Relaxed structures: P-3m1 TiS2(0001) on Fm-3m MgO(100)

7 cells of TiS2(0001) on 8 of MgO(100), with [1-100] along [011]; the film is strained by +0.1% and −0.9% in the plane and +0.7% along its normal. The learned potential PET-MAD placed the film on the substrate, for up to three pairs of terminations. DFT then relaxed up to 6 Å on each side of the interface, with the rest of the substrate held and the rest of the film rigid, and the same atoms of each slab alone.

The interface (72 Mg, 72 O, 56 S and 28 Ti atoms), relaxed in r2SCAN+rVV10:
228
Lattice="-5.9181 0 0 -2.9591 -11.8363 0 0 0 53.76" pbc="T T F"
O -7.4 -10.357 7.049
O -4.441 -10.357 7.049
O -7.4 -7.398 7.049
O -4.441 -7.398 7.049
O -4.441 -4.439 7.049
O -1.482 -4.439 7.049
O -4.441 -1.48 7.049
O -1.482 -1.48 7.049
Mg -5.921 -8.878 7.065
Mg -2.962 -8.878 7.065
Mg -5.921 -5.918 7.065
Mg -2.962 -5.918 7.065
Mg -5.921 -2.959 7.065
Mg -2.962 -2.959 7.065
Mg -2.962 0 7.065
Mg -0.003 0 7.065
Mg -7.4 -10.357 9.153
Mg -4.441 -10.357 9.153
O -5.921 -8.878 9.172
O -2.962 -8.878 9.172
Mg -7.4 -7.398 9.153
Mg -4.441 -7.398 9.153
O -5.921 -5.919 9.172
O -2.962 -5.919 9.172
Mg -4.441 -4.439 9.153
Mg -1.482 -4.439 9.153
O -5.921 -2.96 9.172
O -2.962 -2.96 9.172
Mg -4.441 -1.48 9.153
Mg -1.482 -1.48 9.153
O -2.962 -0.001 9.172
O -0.003 -0.001 9.172
Mg -5.92 -8.878 11.248
Mg -2.961 -8.878 11.248
Mg -5.92 -5.919 11.248
Mg -2.961 -5.919 11.248
Mg -5.92 -2.959 11.248
Mg -2.961 -2.959 11.248
Mg -2.961 0 11.248
Mg -0.002 0 11.248
O -7.399 -10.357 11.265
O -4.44 -10.357 11.265
O -7.399 -7.398 11.265
O -4.44 -7.398 11.265
O -4.44 -4.439 11.265
O -1.481 -4.439 11.265
O -4.44 -1.48 11.265
O -1.481 -1.48 11.265
Mg -7.398 -10.357 13.348
Mg -4.439 -10.357 13.348
O -5.918 -8.877 13.348
O -2.959 -8.877 13.348
Mg -7.398 -7.398 13.348
Mg -4.439 -7.398 13.348
O -5.918 -5.918 13.348
O -2.959 -5.918 13.348
Mg -4.439 -4.439 13.348
Mg -1.48 -4.439 13.348
O -5.918 -2.959 13.348
O -2.959 -2.959 13.348
Mg -4.439 -1.48 13.348
Mg -1.48 -1.48 13.348
O -2.959 0 13.348
O 0 0 13.348
O -7.398 -10.357 15.441
O -4.439 -10.357 15.441
Mg -5.918 -8.877 15.441
Mg -2.959 -8.877 15.441
O -7.398 -7.398 15.441
O -4.439 -7.398 15.441
Mg -5.918 -5.918 15.441
Mg -2.959 -5.918 15.441
O -4.439 -4.439 15.441
O -1.48 -4.439 15.441
Mg -5.918 -2.959 15.441
Mg -2.959 -2.959 15.441
O -4.439 -1.48 15.441
O -1.48 -1.48 15.441
Mg -2.959 0 15.441
Mg 0 0 15.441
Mg -7.398 -10.357 17.533
Mg -4.439 -10.357 17.533
O -5.918 -8.877 17.533
O -2.959 -8.877 17.533
Mg -7.398 -7.398 17.533
Mg -4.439 -7.398 17.533
O -5.918 -5.918 17.533
O -2.959 -5.918 17.533
Mg -4.439 -4.439 17.533
Mg -1.48 -4.439 17.533
O -5.918 -2.959 17.533
O -2.959 -2.959 17.533
Mg -4.439 -1.48 17.533
Mg -1.48 -1.48 17.533
O -2.959 0 17.533
O 0 0 17.533
O -7.398 -10.357 19.63
O -4.439 -10.357 19.63
Mg -5.918 -8.877 19.634
Mg -2.959 -8.877 19.634
O -7.398 -7.398 19.63
O -4.439 -7.398 19.63
Mg -5.918 -5.918 19.634
Mg -2.959 -5.918 19.634
O -4.439 -4.439 19.63
O -1.48 -4.438 19.63
Mg -5.918 -2.959 19.634
Mg -2.959 -2.959 19.634
O -4.439 -1.48 19.63
O -1.48 -1.479 19.63
Mg -2.959 0 19.634
Mg 0 0 19.634
Mg -7.401 -10.357 21.736
Mg -4.437 -10.357 21.737
O -5.92 -8.877 21.725
O -2.959 -8.877 21.728
Mg -7.401 -7.397 21.736
Mg -4.437 -7.398 21.737
O -5.919 -5.918 21.726
O -2.959 -5.918 21.727
Mg -4.438 -4.439 21.737
Mg -1.481 -4.438 21.737
O -5.919 -2.959 21.727
O -2.96 -2.959 21.726
Mg -4.44 -1.48 21.737
Mg -1.479 -1.479 21.737
O -2.96 0 21.725
O 0 0 21.728
O -7.397 -10.358 23.842
O -4.44 -10.356 23.836
Mg -5.918 -8.877 23.816
Mg -2.959 -8.877 23.843
O -7.397 -7.396 23.842
O -4.44 -7.399 23.836
Mg -5.918 -5.919 23.821
Mg -2.959 -5.917 23.838
O -4.439 -4.441 23.838
O -1.48 -4.436 23.84
Mg -5.918 -2.961 23.831
Mg -2.959 -2.957 23.83
O -4.439 -1.482 23.84
O -1.48 -1.477 23.838
Mg -2.959 0.001 23.82
Mg 0 -0.001 23.839
S -5.867 -10.551 26.724
S -2.911 -8.859 26.716
S -5.867 -7.165 26.723
S -2.91 -5.484 26.715
S -5.868 -3.777 26.718
S -2.909 -2.102 26.719
S -5.869 -0.396 26.716
Ti -6.856 -8.858 28.128
Ti -6.855 -5.481 28.13
Ti -3.896 -3.779 28.14
Ti -0.938 -2.1 28.141
Ti -3.897 -0.398 28.13
Ti -3.898 -10.551 28.153
Ti -3.897 -7.164 28.152
S -7.849 -10.547 29.543
S -4.891 -8.857 29.542
S -1.931 -7.169 29.542
S -4.891 -5.47 29.54
S -1.931 -3.791 29.54
S -4.89 -2.088 29.54
S -1.932 -0.409 29.541
S -5.885 -10.549 32.463
S -2.926 -8.858 32.463
S -5.885 -7.167 32.463
S -2.926 -5.476 32.463
S -5.885 -3.785 32.463
S -2.926 -2.094 32.463
S -5.885 -0.403 32.463
Ti -3.915 -10.548 33.877
Ti -6.874 -8.857 33.877
Ti -3.915 -7.166 33.877
Ti -6.874 -5.476 33.877
Ti -3.915 -3.785 33.877
Ti -0.956 -2.094 33.877
Ti -3.915 -0.403 33.877
S -7.865 -10.549 35.29
S -4.906 -8.858 35.29
S -1.947 -7.167 35.29
S -4.906 -5.476 35.29
S -1.947 -3.785 35.29
S -4.906 -2.094 35.29
S -1.947 -0.403 35.29
S -5.885 -10.549 38.225
S -2.926 -8.858 38.225
S -5.885 -7.167 38.225
S -2.926 -5.476 38.225
S -5.885 -3.785 38.225
S -2.926 -2.094 38.225
S -5.885 -0.403 38.225
Ti -3.915 -10.548 39.639
Ti -6.874 -8.857 39.639
Ti -3.915 -7.166 39.639
Ti -6.874 -5.476 39.639
Ti -3.915 -3.785 39.639
Ti -0.956 -2.094 39.639
Ti -3.915 -0.403 39.639
S -7.865 -10.549 41.052
S -4.906 -8.858 41.052
S -1.947 -7.167 41.052
S -4.906 -5.476 41.052
S -1.947 -3.785 41.052
S -4.906 -2.094 41.052
S -1.947 -0.403 41.052
S -5.903 -10.543 43.969
S -2.944 -8.852 43.969
S -5.903 -7.161 43.969
S -2.944 -5.47 43.969
S -5.903 -3.779 43.969
S -2.944 -2.088 43.969
S -5.903 -0.397 43.969
Ti -3.936 -10.55 45.378
Ti -6.895 -8.859 45.378
Ti -3.936 -7.168 45.378
Ti -6.895 -5.477 45.378
Ti -3.936 -3.786 45.378
Ti -0.977 -2.095 45.378
Ti -3.936 -0.404 45.378
S -7.883 -10.543 46.795
S -4.925 -8.852 46.795
S -1.965 -7.162 46.795
S -4.925 -5.471 46.795
S -1.965 -3.78 46.795
S -4.925 -2.089 46.795
S -1.965 -0.398 46.795

The strained slab of P-3m1 TiS2(0001) alone (56 S and 28 Ti atoms), relaxed in r2SCAN+rVV10:
84
Lattice="-5.9181 0 0 -2.9591 -11.8363 0 0 0 33.6" pbc="T T F"
S -5.878 -10.553 6.763
S -2.919 -8.861 6.763
S -5.88 -7.169 6.764
S -2.919 -5.48 6.764
S -5.878 -3.79 6.764
S -2.919 -2.098 6.764
S -5.877 -0.408 6.764
Ti -3.9 -10.557 8.179
Ti -6.861 -8.866 8.179
Ti -3.904 -7.176 8.181
Ti -6.865 -5.482 8.185
Ti -3.903 -3.796 8.181
Ti -0.942 -2.102 8.181
Ti -3.9 -0.413 8.18
S -7.858 -10.551 9.59
S -4.898 -8.861 9.59
S -1.94 -7.17 9.591
S -4.899 -5.479 9.591
S -1.94 -3.787 9.592
S -4.899 -2.097 9.591
S -1.939 -0.406 9.59
S -5.893 -10.548 12.506
S -2.933 -8.857 12.506
S -5.893 -7.166 12.506
S -2.933 -5.475 12.506
S -5.893 -3.784 12.506
S -2.933 -2.093 12.506
S -5.893 -0.402 12.506
Ti -3.923 -10.547 13.919
Ti -6.882 -8.856 13.919
Ti -3.923 -7.166 13.919
Ti -6.882 -5.475 13.919
Ti -3.923 -3.784 13.919
Ti -0.964 -2.093 13.919
Ti -3.923 -0.402 13.919
S -7.873 -10.548 15.332
S -4.914 -8.857 15.332
S -1.955 -7.166 15.332
S -4.914 -5.475 15.332
S -1.955 -3.784 15.332
S -4.914 -2.093 15.332
S -1.955 -0.402 15.332
S -5.893 -10.548 18.268
S -2.933 -8.857 18.268
S -5.893 -7.166 18.268
S -2.933 -5.475 18.268
S -5.893 -3.784 18.268
S -2.933 -2.093 18.268
S -5.893 -0.402 18.268
Ti -3.923 -10.547 19.681
Ti -6.882 -8.856 19.681
Ti -3.923 -7.166 19.681
Ti -6.882 -5.475 19.681
Ti -3.923 -3.784 19.681
Ti -0.964 -2.093 19.681
Ti -3.923 -0.402 19.681
S -7.873 -10.548 21.095
S -4.914 -8.857 21.095
S -1.955 -7.166 21.095
S -4.914 -5.475 21.095
S -1.955 -3.784 21.095
S -4.914 -2.093 21.095
S -1.955 -0.402 21.095
S -5.911 -10.542 24.011
S -2.952 -8.851 24.011
S -5.911 -7.16 24.011
S -2.952 -5.469 24.011
S -5.911 -3.778 24.011
S -2.952 -2.087 24.011
S -5.911 -0.397 24.011
Ti -3.943 -10.549 25.421
Ti -6.902 -8.858 25.421
Ti -3.943 -7.167 25.421
Ti -6.902 -5.476 25.421
Ti -3.943 -3.785 25.421
Ti -0.984 -2.094 25.421
Ti -3.943 -0.403 25.421
S -7.891 -10.543 26.837
S -4.932 -8.852 26.837
S -1.973 -7.161 26.837
S -4.932 -5.47 26.837
S -1.973 -3.779 26.837
S -4.932 -2.088 26.837
S -1.973 -0.397 26.837
